Relaxed structures from a DFT study of these cases:
- HfCl4 adsorbed on a full inhibitor layer of pyridine (bound by pyridine → C5H4N* + ½ H2; 4.6 per nm²) on bare Mo(110)
- the reaction [C5H4N]* + HfCl4 → Cl* + [C5H4N]HfCl3* at a full inhibitor layer of pyridine (bound by pyridine → C5H4N* + ½ H2; 4.6 per nm²) on bare Mo(110)
- the reaction HfCl4 → HfCl3* + Cl* at a full inhibitor layer of pyridine (bound by pyridine → C5H4N* + ½ H2; 4.6 per nm²) on bare Mo(110)
- HfCl4 adsorbed on a full inhibitor layer of pyridine (bound by pyridine → C5H4N* + ½ H2; 4.6 per nm²), less one molecule per cell, on bare Mo(110)
- the reaction HfCl4 → HfCl3* + Cl* at a full inhibitor layer of pyridine (bound by pyridine → C5H4N* + ½ H2; 4.6 per nm²), less one molecule per cell, on bare Mo(110)

They can include metastable forms and reference structures, such as a clean host or a free molecule. Learned potentials proposed many of the starting structures, and made any amorphous part.

A slab (C35Cl4H28HfMo88N7), relaxed in r2SCAN+rVV10 with the first 44 atoms held:
163
Lattice="12.9631 0 0 -6.1003 11.8623 0 0 0 30" pbc="T T F"
Mo 6.482 0 6
Mo 9.15 0.539 6
Mo 11.819 1.078 6
Mo 1.525 1.618 6
Mo 4.194 2.157 6
Mo 6.863 2.696 6
Mo 9.532 3.235 6
Mo -0.762 3.774 6
Mo 1.906 4.314 6
Mo 4.575 4.853 6
Mo 7.244 5.392 6
Mo -3.05 5.931 6
Mo -0.381 6.47 6
Mo 2.288 7.01 6
Mo 4.957 7.549 6
Mo 7.625 8.088 6
Mo -2.669 8.627 6
Mo 0 9.166 6
Mo 2.669 9.706 6
Mo 5.338 10.245 6
Mo -4.957 10.784 6
Mo -2.288 11.323 6
Mo 0 0 8.223
Mo 2.669 0.539 8.223
Mo 5.338 1.078 8.223
Mo 8.007 1.618 8.223
Mo 10.676 2.157 8.223
Mo 0.381 2.696 8.223
Mo 3.05 3.235 8.223
Mo 5.719 3.774 8.223
Mo 8.388 4.314 8.223
Mo -1.906 4.853 8.223
Mo 0.763 5.392 8.223
Mo 3.431 5.931 8.223
Mo 6.1 6.47 8.223
Mo 8.769 7.01 8.223
Mo -1.525 7.549 8.223
Mo 1.144 8.088 8.223
Mo 3.813 8.627 8.223
Mo 6.482 9.166 8.223
Mo -3.813 9.706 8.223
Mo -1.144 10.245 8.223
Mo 1.525 10.784 8.223
Mo 4.194 11.323 8.223
Mo 6.449 0.012 10.407
Mo 6.873 2.691 10.439
Mo -0.773 3.789 10.413
Mo 4.973 7.538 10.448
Mo 7.621 8.112 10.448
Mo 5.308 10.256 10.442
Mo -2.284 11.287 10.431
Mo 9.138 0.533 10.476
Mo 11.831 1.084 10.489
Mo 1.551 1.614 10.451
Mo 4.169 2.165 10.46
Mo 9.544 3.246 10.466
Mo 1.879 4.303 10.496
Mo 4.562 4.838 10.461
Mo 7.239 5.385 10.463
Mo 9.891 5.96 10.457
Mo -0.38 6.482 10.491
Mo 2.283 7.021 10.463
Mo -2.656 8.629 10.462
Mo 0.019 9.177 10.489
Mo 2.676 9.688 10.452
Mo -4.973 10.771 10.47
Mo 5.371 1.075 12.534
Mo 2.63 0.51 12.578
Mo 8.022 1.63 12.614
Mo 10.682 2.143 12.636
Mo 5.734 3.786 12.634
Mo 8.372 4.294 12.612
Mo -1.84 4.831 12.637
Mo 3.4 5.875 12.614
Mo 6.063 6.482 12.589
Mo 8.761 7.011 12.572
Mo -1.512 7.546 12.633
Mo 3.813 8.673 12.627
Mo -1.138 10.227 12.637
Mo 4.226 11.324 12.621
Mo 6.861 11.821 12.618
Mo 0.343 2.666 12.697
Mo 0.789 5.389 12.659
Mo 1.163 8.005 12.707
Mo 6.479 9.122 12.678
Mo -3.735 9.767 12.709
Mo 1.529 10.816 12.658
Mo 3.16 3.197 12.766
C 6.843 0.616 14.221
C 1.188 1.411 14.244
C -2.681 6.321 14.205
C 2.799 10.111 14.209
C -1.281 3.299 14.263
N -0.211 4.249 14.303
N 5.146 5.354 14.255
N 9.162 5.45 14.279
N 0.003 11.258 14.267
N 2.559 1.776 14.359
C 4.039 4.458 14.365
N 2.451 8.733 14.416
C 7.335 9.267 14.656
N -4.288 9.511 14.775
H 9.751 0.002 15.167
H 6.529 6.598 15.203
H 12.483 0.558 15.336
C 3.448 10.803 15.294
C 0.581 0.783 15.377
H 7.648 2.193 15.448
C 5.679 5.946 15.383
C -2.167 6.807 15.439
H -1.285 7.44 15.398
H -0.705 9.699 15.438
C 7.117 1.247 15.477
C 3.275 1.39 15.472
H 4.328 1.653 15.456
H 10.303 2.193 15.497
C 11.149 2.875 15.521
H 7.795 4.442 15.472
C 0.254 4.676 15.533
C 8.634 5.127 15.505
H 1.037 5.424 15.486
C -0.282 10.694 15.494
H 2.646 7.056 15.607
C 2.846 8.122 15.56
C 3.518 4.304 15.69
H 5.565 8.79 15.749
H 2.644 3.684 15.814
C 6.618 9.008 15.835
C -3.682 9.53 15.967
H -2.625 9.759 15.964
C 1.297 0.517 16.515
C 3.761 10.183 16.462
C 2.682 0.803 16.55
C 5.185 5.748 16.633
C -2.725 6.485 16.645
C 3.414 8.799 16.637
C 6.724 0.713 16.672
C -1.306 3.293 16.714
C -0.239 4.223 16.714
C 9.128 5.615 16.678
C -0.028 11.316 16.675
C 4.057 4.911 16.791
C 7.24 9 17.073
C -4.361 9.279 17.146
H 4.271 10.718 17.252
H 0.81 0.071 17.372
H 3.284 0.558 17.416
Cl 0.305 7.742 17.439
H 3.966 8.189 17.351
H 5.653 6.245 17.474
H 6.929 1.225 17.604
H 11.234 2.943 17.649
H 0.175 4.608 17.638
H 8.669 5.318 17.612
H -2.307 6.877 17.563
H -0.313 10.833 17.601
H 3.621 4.756 17.771
H 6.669 8.793 17.974
H -3.826 9.299 18.088
Hf 1.913 8.573 18.927
Cl 2.389 10.826 19.294
Cl 3.59 7.114 19.653
Cl 0.5 8.345 20.767

A slab (C35Cl4H28HfMo88N7), relaxed in r2SCAN+rVV10 with the first 44 atoms held:
163
Lattice="12.9631 0 0 -6.1003 11.8623 0 0 0 30" pbc="T T F"
Mo 6.482 0 6
Mo 9.15 0.539 6
Mo 11.819 1.078 6
Mo 1.525 1.618 6
Mo 4.194 2.157 6
Mo 6.863 2.696 6
Mo 9.532 3.235 6
Mo -0.762 3.774 6
Mo 1.906 4.314 6
Mo 4.575 4.853 6
Mo 7.244 5.392 6
Mo -3.05 5.931 6
Mo -0.381 6.47 6
Mo 2.288 7.01 6
Mo 4.957 7.549 6
Mo 7.625 8.088 6
Mo -2.669 8.627 6
Mo 0 9.166 6
Mo 2.669 9.706 6
Mo 5.338 10.245 6
Mo -4.957 10.784 6
Mo -2.288 11.323 6
Mo 0 0 8.223
Mo 2.669 0.539 8.223
Mo 5.338 1.078 8.223
Mo 8.007 1.618 8.223
Mo 10.676 2.157 8.223
Mo 0.381 2.696 8.223
Mo 3.05 3.235 8.223
Mo 5.719 3.774 8.223
Mo 8.388 4.314 8.223
Mo -1.906 4.853 8.223
Mo 0.763 5.392 8.223
Mo 3.431 5.931 8.223
Mo 6.1 6.47 8.223
Mo 8.769 7.01 8.223
Mo -1.525 7.549 8.223
Mo 1.144 8.088 8.223
Mo 3.813 8.627 8.223
Mo 6.482 9.166 8.223
Mo -3.813 9.706 8.223
Mo -1.144 10.245 8.223
Mo 1.525 10.784 8.223
Mo 4.194 11.323 8.223
Mo 6.449 0.013 10.408
Mo 6.874 2.692 10.439
Mo -0.772 3.788 10.412
Mo 4.972 7.538 10.447
Mo 7.621 8.112 10.447
Mo 5.308 10.257 10.442
Mo -2.285 11.287 10.431
Mo 9.138 0.534 10.477
Mo 11.832 1.084 10.49
Mo 1.552 1.614 10.452
Mo 4.169 2.166 10.46
Mo 9.544 3.247 10.467
Mo 1.879 4.303 10.495
Mo 4.562 4.838 10.462
Mo 7.239 5.386 10.464
Mo 9.891 5.959 10.457
Mo -0.38 6.482 10.49
Mo 2.283 7.02 10.462
Mo -2.656 8.629 10.462
Mo 0.019 9.178 10.489
Mo 2.675 9.687 10.453
Mo -4.973 10.771 10.47
Mo 5.371 1.074 12.533
Mo 2.631 0.509 12.577
Mo 8.022 1.629 12.615
Mo 10.682 2.144 12.637
Mo 5.735 3.786 12.634
Mo 8.371 4.294 12.616
Mo -1.837 4.832 12.636
Mo 3.4 5.875 12.613
Mo 6.062 6.483 12.589
Mo 8.764 7.009 12.573
Mo -1.511 7.547 12.632
Mo 3.809 8.673 12.626
Mo -1.137 10.226 12.639
Mo 4.228 11.325 12.62
Mo 6.862 11.824 12.62
Mo 0.343 2.666 12.697
Mo 0.789 5.39 12.659
Mo 1.163 8.005 12.708
Mo 6.481 9.123 12.672
Mo -3.733 9.764 12.711
Mo 1.529 10.816 12.659
Mo 3.161 3.197 12.767
C 6.841 0.616 14.221
C 1.19 1.412 14.244
C -2.677 6.307 14.205
C 2.794 10.108 14.213
C -1.285 3.302 14.264
N -0.207 4.244 14.304
N 5.14 5.364 14.254
N 9.151 5.455 14.284
N 0.003 11.257 14.266
N 2.562 1.773 14.358
C 4.042 4.458 14.365
N 2.448 8.729 14.416
C 7.345 9.284 14.645
N -4.277 9.511 14.775
H 9.73 0 15.182
H 6.512 6.623 15.198
H 12.481 0.568 15.339
C 3.434 10.799 15.303
C 0.581 0.787 15.378
H 7.641 2.195 15.449
C 5.671 5.96 15.38
C -2.155 6.794 15.435
H -1.258 7.407 15.393
H -0.706 9.696 15.437
C 7.113 1.247 15.478
C 3.278 1.381 15.469
H 4.331 1.641 15.452
H 10.291 2.206 15.496
C 11.142 2.881 15.521
H 7.774 4.47 15.483
C 0.261 4.667 15.533
C 8.62 5.147 15.512
H 1.051 5.407 15.487
C -0.283 10.692 15.493
H 2.649 7.047 15.6
C 2.846 8.114 15.558
C 3.527 4.298 15.693
H 5.557 8.834 15.719
H 2.659 3.67 15.82
C 6.612 9.035 15.816
C -3.681 9.522 15.973
H -2.622 9.738 15.98
C 1.298 0.516 16.514
C 2.685 0.794 16.547
C 3.749 10.175 16.47
C 5.187 5.753 16.632
C -2.721 6.491 16.643
C 3.415 8.788 16.635
C 6.721 0.711 16.672
C -1.311 3.296 16.714
C -0.235 4.217 16.715
C 9.119 5.638 16.681
C -0.029 11.314 16.674
C 4.067 4.905 16.793
C 7.223 9.015 17.059
C -4.375 9.277 17.144
H 3.973 8.177 17.343
H 4.255 10.71 17.262
H 0.81 0.072 17.372
H 3.288 0.544 17.41
H 5.653 6.252 17.472
Cl 0.317 7.736 17.486
H 6.924 1.224 17.604
H 11.227 2.949 17.649
H 0.181 4.598 17.638
H 8.657 5.354 17.617
H -2.298 6.882 17.559
H -0.312 10.829 17.6
H 3.637 4.744 17.775
H 6.641 8.814 17.955
H -3.85 9.287 18.091
Hf 1.953 8.539 18.958
Cl 2.362 10.803 19.317
Cl 3.69 7.128 19.645
Cl 0.607 8.233 20.835

A slab (C35H28Mo88N7), relaxed in r2SCAN+rVV10 with the first 44 atoms held:
158
Lattice="12.9631 0 0 -6.1003 11.8623 0 0 0 25" pbc="T T F"
Mo 6.482 0 6
Mo 9.15 0.539 6
Mo 11.819 1.078 6
Mo 1.525 1.618 6
Mo 4.194 2.157 6
Mo 6.863 2.696 6
Mo 9.532 3.235 6
Mo -0.762 3.774 6
Mo 1.906 4.314 6
Mo 4.575 4.853 6
Mo 7.244 5.392 6
Mo -3.05 5.931 6
Mo -0.381 6.47 6
Mo 2.288 7.01 6
Mo 4.957 7.549 6
Mo 7.625 8.088 6
Mo -2.669 8.627 6
Mo 0 9.166 6
Mo 2.669 9.706 6
Mo 5.338 10.245 6
Mo -4.957 10.784 6
Mo -2.288 11.323 6
Mo 0 0 8.223
Mo 2.669 0.539 8.223
Mo 5.338 1.078 8.223
Mo 8.007 1.618 8.223
Mo 10.676 2.157 8.223
Mo 0.381 2.696 8.223
Mo 3.05 3.235 8.223
Mo 5.719 3.774 8.223
Mo 8.388 4.314 8.223
Mo -1.906 4.853 8.223
Mo 0.763 5.392 8.223
Mo 3.431 5.931 8.223
Mo 6.1 6.47 8.223
Mo 8.769 7.01 8.223
Mo -1.525 7.549 8.223
Mo 1.144 8.088 8.223
Mo 3.813 8.627 8.223
Mo 6.482 9.166 8.223
Mo -3.813 9.706 8.223
Mo -1.144 10.245 8.223
Mo 1.525 10.784 8.223
Mo 4.194 11.323 8.223
Mo 6.453 0.009 10.415
Mo 6.876 2.697 10.446
Mo -0.773 3.783 10.405
Mo 4.971 7.536 10.439
Mo 7.624 8.112 10.448
Mo 5.309 10.259 10.439
Mo -2.284 11.287 10.433
Mo 9.14 0.538 10.478
Mo 11.83 1.083 10.491
Mo 1.551 1.611 10.455
Mo 4.17 2.165 10.464
Mo 9.545 3.249 10.47
Mo 1.879 4.299 10.494
Mo 4.562 4.838 10.464
Mo 7.242 5.389 10.468
Mo 9.889 5.96 10.459
Mo -0.382 6.479 10.48
Mo 2.282 7.018 10.453
Mo -2.655 8.63 10.461
Mo 0.018 9.179 10.484
Mo 2.676 9.687 10.451
Mo -4.974 10.77 10.476
Mo 5.371 1.074 12.538
Mo 2.627 0.507 12.58
Mo 8.021 1.634 12.625
Mo 10.676 2.144 12.644
Mo 5.741 3.791 12.642
Mo 8.367 4.3 12.637
Mo -1.83 4.832 12.63
Mo 0.785 5.39 12.647
Mo 3.4 5.875 12.609
Mo 6.058 6.487 12.586
Mo 8.771 7.006 12.583
Mo -1.509 7.557 12.624
Mo 3.805 8.68 12.611
Mo -1.145 10.225 12.645
Mo 4.211 11.328 12.617
Mo 6.856 11.822 12.627
Mo 0.342 2.663 12.698
Mo 1.151 8.013 12.676
Mo 6.453 9.126 12.661
Mo -3.738 9.762 12.715
Mo 1.531 10.832 12.658
Mo 3.167 3.199 12.774
C 6.82 0.612 14.232
C 1.197 1.42 14.249
C -2.64 6.265 14.199
C 2.812 10.079 14.241
C -1.306 3.316 14.261
N -0.191 4.218 14.294
N 5.105 5.415 14.252
N 9.125 5.499 14.309
N -0.001 11.238 14.277
N 2.573 1.774 14.357
C 4.052 4.459 14.376
N 2.382 8.722 14.362
C 7.232 9.335 14.654
N -4.373 9.476 14.761
H 6.388 6.786 15.169
H -1.123 7.286 15.345
H 12.485 0.612 15.364
C 0.589 0.812 15.393
H 4.352 1.608 15.43
C 5.584 6.082 15.364
C -2.073 6.758 15.412
H -0.696 9.67 15.447
C 3.297 10.723 15.424
H 3.575 11.771 15.35
C 7.085 1.245 15.488
C 3.296 1.363 15.457
H 7.581 2.21 15.456
H 10.23 2.283 15.501
C 11.109 2.921 15.523
C 0.308 4.608 15.522
H 1.15 5.287 15.468
C 8.582 5.277 15.55
C -0.27 10.665 15.506
H 7.696 4.654 15.553
H 2.218 7.041 15.573
C 2.515 8.083 15.573
C 3.547 4.298 15.708
H 5.42 9.074 15.771
C 6.493 9.183 15.84
H 2.726 3.614 15.852
H -2.689 9.614 15.938
C -3.761 9.47 15.952
C 1.311 0.534 16.523
C 2.705 0.782 16.54
C 5.09 5.897 16.614
C -2.659 6.547 16.629
C 3.349 10.076 16.628
C 6.722 0.691 16.684
C -1.324 3.318 16.714
C -0.202 4.185 16.706
C 9.121 5.777 16.699
C 2.955 8.715 16.699
C -0.002 11.28 16.688
C 4.031 4.978 16.791
C 7.124 9.138 17.073
C -4.455 9.291 17.135
H 0.824 0.101 17.387
H 3.316 0.512 17.392
H 5.506 6.468 17.435
H -2.204 6.938 17.532
H 3.693 10.596 17.515
H 6.92 1.21 17.615
H 0.249 4.532 17.627
H 8.642 5.56 17.645
H 3.004 8.162 17.628
H -0.249 10.776 17.614
H 11.199 2.996 17.651
H 3.599 4.814 17.772
H 6.542 9.004 17.98
H -3.918 9.279 18.075

A slab (C35Cl4H28HfMo88N7), relaxed in r2SCAN+rVV10 with the first 44 atoms held:
163
Lattice="12.9631 0 0 -6.1003 11.8623 0 0 0 30" pbc="T T F"
Mo 6.482 0 6
Mo 9.15 0.539 6
Mo 11.819 1.078 6
Mo 1.525 1.618 6
Mo 4.194 2.157 6
Mo 6.863 2.696 6
Mo 9.532 3.235 6
Mo -0.762 3.774 6
Mo 1.906 4.314 6
Mo 4.575 4.853 6
Mo 7.244 5.392 6
Mo -3.05 5.931 6
Mo -0.381 6.47 6
Mo 2.288 7.01 6
Mo 4.957 7.549 6
Mo 7.625 8.088 6
Mo -2.669 8.627 6
Mo 0 9.166 6
Mo 2.669 9.706 6
Mo 5.338 10.245 6
Mo -4.957 10.784 6
Mo -2.288 11.323 6
Mo 0 0 8.223
Mo 2.669 0.539 8.223
Mo 5.338 1.078 8.223
Mo 8.007 1.618 8.223
Mo 10.676 2.157 8.223
Mo 0.381 2.696 8.223
Mo 3.05 3.235 8.223
Mo 5.719 3.774 8.223
Mo 8.388 4.314 8.223
Mo -1.906 4.853 8.223
Mo 0.763 5.392 8.223
Mo 3.431 5.931 8.223
Mo 6.1 6.47 8.223
Mo 8.769 7.01 8.223
Mo -1.525 7.549 8.223
Mo 1.144 8.088 8.223
Mo 3.813 8.627 8.223
Mo 6.482 9.166 8.223
Mo -3.813 9.706 8.223
Mo -1.144 10.245 8.223
Mo 1.525 10.784 8.223
Mo 4.194 11.323 8.223
Mo -0.763 3.786 10.377
Mo 9.892 5.955 10.426
Mo -0.391 6.468 10.44
Mo 2.279 7.013 10.417
Mo 4.974 7.524 10.426
Mo 7.625 8.11 10.43
Mo -2.66 8.631 10.434
Mo 2.7 9.694 10.438
Mo 5.319 10.25 10.429
Mo -2.286 11.29 10.433
Mo 6.484 0.015 10.458
Mo 11.809 1.074 10.511
Mo 1.547 1.612 10.461
Mo 4.176 2.155 10.466
Mo 6.876 2.702 10.504
Mo 9.521 3.232 10.524
Mo 1.887 4.295 10.482
Mo 4.552 4.843 10.451
Mo 7.238 5.376 10.492
Mo 0.03 9.184 10.48
Mo -4.983 10.778 10.465
Mo 9.142 0.531 10.554
Mo 3.835 8.652 12.549
Mo 2.604 0.534 12.584
Mo 5.363 0.981 12.565
Mo -1.869 4.891 12.61
Mo 0.812 5.4 12.591
Mo 3.409 5.869 12.585
Mo 6.049 6.486 12.568
Mo 8.76 7.031 12.556
Mo -1.52 7.572 12.573
Mo 1.168 8.011 12.573
Mo 6.47 9.142 12.62
Mo -1.216 10.212 12.626
Mo 6.86 11.834 12.616
Mo 10.778 2.267 12.683
Mo 0.323 2.704 12.685
Mo 5.727 3.687 12.681
Mo 8.407 4.441 12.717
Mo -3.777 9.761 12.696
Mo 4.139 11.28 12.748
Mo 3.196 3.196 12.78
Mo 1.492 10.727 12.752
Mo 7.902 1.543 12.882
N 2.192 9.042 14.12
C 1.121 1.454 14.24
N 4.98 5.578 14.248
C -2.563 6.308 14.183
N -0.172 11.188 14.22
N -0.03 4.317 14.289
C 3.166 10.023 14.324
C 6.867 0.336 14.422
N 2.496 1.789 14.369
C -1.25 3.593 14.363
C 4.062 4.505 14.396
N 9.124 5.753 14.394
Cl 9.854 1.07 14.544
Cl 7.286 3.322 14.61
C 7.258 9.499 14.607
N -4.36 9.667 14.765
H 6.111 7.098 15.111
H -0.908 7.308 15.146
H 0.781 7.801 15.09
H -1.083 9.55 15.202
H 1.49 5.352 15.256
C 5.449 6.267 15.34
C -1.924 6.955 15.276
C 1.601 8.474 15.327
H 12.342 0.797 15.353
C 0.448 0.965 15.402
C 0.569 4.806 15.428
C -0.538 10.462 15.433
C 3.16 1.464 15.528
H 4.224 1.665 15.519
C 8.57 5.856 15.644
H 5.426 9.221 15.647
C 11.151 3.497 15.677
C 3.636 4.288 15.745
C 7.161 0.548 15.838
H 10.17 3.063 15.785
H 7.616 5.376 15.776
C 6.484 9.366 15.766
C 3.418 10.232 15.755
H 2.844 3.581 15.922
C -3.803 9.729 15.976
H -2.739 9.873 15.997
H 4.102 11.022 16.027
H 7.937 1.251 16.09
C 2.529 8.091 16.361
C -2.519 7.07 16.506
C 1.112 0.803 16.589
C 2.505 1.028 16.641
C 5.131 5.943 16.621
C 3.465 9.057 16.618
C -0.886 11.261 16.584
C 0.039 4.655 16.67
C 9.18 6.484 16.689
C 6.091 0.433 16.805
C -1.198 3.989 16.793
C 4.172 4.932 16.826
Hf 1.32 10.226 16.894
H 2.404 7.198 16.959
C 7.053 9.409 17.031
C -4.542 9.609 17.141
H -1.993 7.556 17.319
H -1.681 11.002 17.27
H 5.562 6.507 17.438
H 4.165 8.989 17.441
H 0.573 0.496 17.477
H 0.543 5.088 17.525
H 3.062 0.865 17.553
H 8.68 6.512 17.649
H 6.037 1.086 17.668
H -1.685 3.909 17.758
H 3.827 4.693 17.826
H 6.434 9.31 17.917
H -4.039 9.66 18.099
Cl 0.032 8.68 18.296
Cl 2.485 11.373 18.717

A slab (C35Cl4H28HfMo88N7), relaxed in r2SCAN+rVV10 with the first 44 atoms held:
163
Lattice="12.9631 0 0 -6.1003 11.8623 0 0 0 30" pbc="T T F"
Mo 6.482 0 6
Mo 9.15 0.539 6
Mo 11.819 1.078 6
Mo 1.525 1.618 6
Mo 4.194 2.157 6
Mo 6.863 2.696 6
Mo 9.532 3.235 6
Mo -0.762 3.774 6
Mo 1.906 4.314 6
Mo 4.575 4.853 6
Mo 7.244 5.392 6
Mo -3.05 5.931 6
Mo -0.381 6.47 6
Mo 2.288 7.01 6
Mo 4.957 7.549 6
Mo 7.625 8.088 6
Mo -2.669 8.627 6
Mo 0 9.166 6
Mo 2.669 9.706 6
Mo 5.338 10.245 6
Mo -4.957 10.784 6
Mo -2.288 11.323 6
Mo 0 0 8.223
Mo 2.669 0.539 8.223
Mo 5.338 1.078 8.223
Mo 8.007 1.618 8.223
Mo 10.676 2.157 8.223
Mo 0.381 2.696 8.223
Mo 3.05 3.235 8.223
Mo 5.719 3.774 8.223
Mo 8.388 4.314 8.223
Mo -1.906 4.853 8.223
Mo 0.763 5.392 8.223
Mo 3.431 5.931 8.223
Mo 6.1 6.47 8.223
Mo 8.769 7.01 8.223
Mo -1.525 7.549 8.223
Mo 1.144 8.088 8.223
Mo 3.813 8.627 8.223
Mo 6.482 9.166 8.223
Mo -3.813 9.706 8.223
Mo -1.144 10.245 8.223
Mo 1.525 10.784 8.223
Mo 4.194 11.323 8.223
Mo 6.463 0.011 10.421
Mo 1.542 1.607 10.423
Mo -0.763 3.777 10.44
Mo 4.944 7.534 10.449
Mo 7.616 8.102 10.433
Mo -2.645 8.624 10.447
Mo 2.678 9.684 10.412
Mo 5.303 10.254 10.423
Mo -2.279 11.303 10.428
Mo 9.15 0.543 10.488
Mo 11.835 1.082 10.471
Mo 4.195 2.171 10.455
Mo 6.892 2.71 10.464
Mo 9.552 3.245 10.514
Mo 1.928 4.319 10.512
Mo 4.589 4.843 10.493
Mo 7.248 5.391 10.46
Mo 9.884 5.939 10.464
Mo -0.379 6.47 10.478
Mo 2.287 7.007 10.458
Mo 0.031 9.177 10.474
Mo -4.978 10.765 10.452
Mo 2.616 0.509 12.535
Mo 5.408 1.062 12.573
Mo 7.913 1.589 12.607
Mo 0.774 5.405 12.642
Mo 6.141 6.538 12.599
Mo 8.788 7.018 12.571
Mo -1.502 7.571 12.608
Mo 1.126 8.108 12.627
Mo 3.869 8.646 12.584
Mo -1.243 10.258 12.628
Mo 4.171 11.34 12.608
Mo 6.832 11.843 12.582
Mo 10.672 2.209 12.725
Mo 0.321 2.663 12.652
Mo 3.121 3.079 12.702
Mo 5.706 3.801 12.693
Mo 8.438 4.334 12.711
Mo -1.771 4.883 12.69
Mo 6.512 9.176 12.671
Mo -3.755 9.737 12.672
Mo 1.569 10.801 12.683
Mo 3.371 5.99 12.814
C 1.117 1.148 14.195
C 4.155 4.346 14.156
C -2.621 6.39 14.219
C 3.196 10.08 14.232
C 6.755 0.027 14.333
N 1.996 9.289 14.286
N -0.711 11.538 14.326
N 2.286 1.918 14.384
C -1.014 3.271 14.355
N -0.248 4.471 14.376
N 9.165 5.612 14.354
Cl 8.871 2.651 14.542
C 5.756 6.058 14.725
C 7.298 9.262 14.726
N -4.297 9.365 14.712
N 5.493 4.604 14.761
C 3.018 4.984 14.807
C 4.544 6.897 14.817
C 3.251 6.369 15.111
H 4.701 7.934 15.074
H 2.152 4.457 15.182
H 6.509 11.787 15.184
C 0.538 0.525 15.334
H 6.632 6.39 15.289
H -1.151 7.502 15.319
H -2.524 11.496 15.322
C -2.063 6.922 15.413
H 0.614 5.978 15.513
H 0.478 8.513 15.473
C 1.447 8.996 15.52
C 3.777 10.428 15.491
H 4.676 11.032 15.466
C -1.468 11.67 15.461
C 7.308 0.344 15.607
H 11.091 1.772 15.637
C -1.353 2.721 15.625
C 0.062 5.049 15.583
C 8.647 5.398 15.609
H 2.494 7 15.552
H 8.364 0.537 15.67
C 2.782 2.038 15.66
H 3.72 2.57 15.732
H 7.802 4.725 15.653
H -2.499 9.457 15.699
C -3.57 9.421 15.833
C 6.7 9.205 15.994
H 5.632 9.102 16.088
C 1.037 0.7 16.595
C -2.62 6.718 16.644
C 5.177 0.096 16.675
Hf 4.772 5.078 16.712
C 9.186 5.922 16.746
C 2.069 9.261 16.699
C 3.286 9.985 16.688
C 6.564 0.335 16.752
C 2.178 1.504 16.759
C -1.029 3.321 16.81
C -0.294 4.519 16.785
C -4.144 9.431 17.09
C 7.442 9.303 17.163
H 0.558 0.236 17.447
H 4.539 0.162 17.546
H -2.164 7.144 17.53
H 1.611 8.946 17.628
H 3.798 10.214 17.616
H 7.034 0.535 17.708
H 2.605 1.697 17.733
Cl 6.199 3.484 17.713
H 0.007 5.021 17.694
H 8.721 5.699 17.698
H -1.309 2.864 17.751
Cl 2.853 4.585 18.041
Cl 5.416 6.918 18.043
H -3.521 9.5 17.972
H 6.94 9.271 18.123
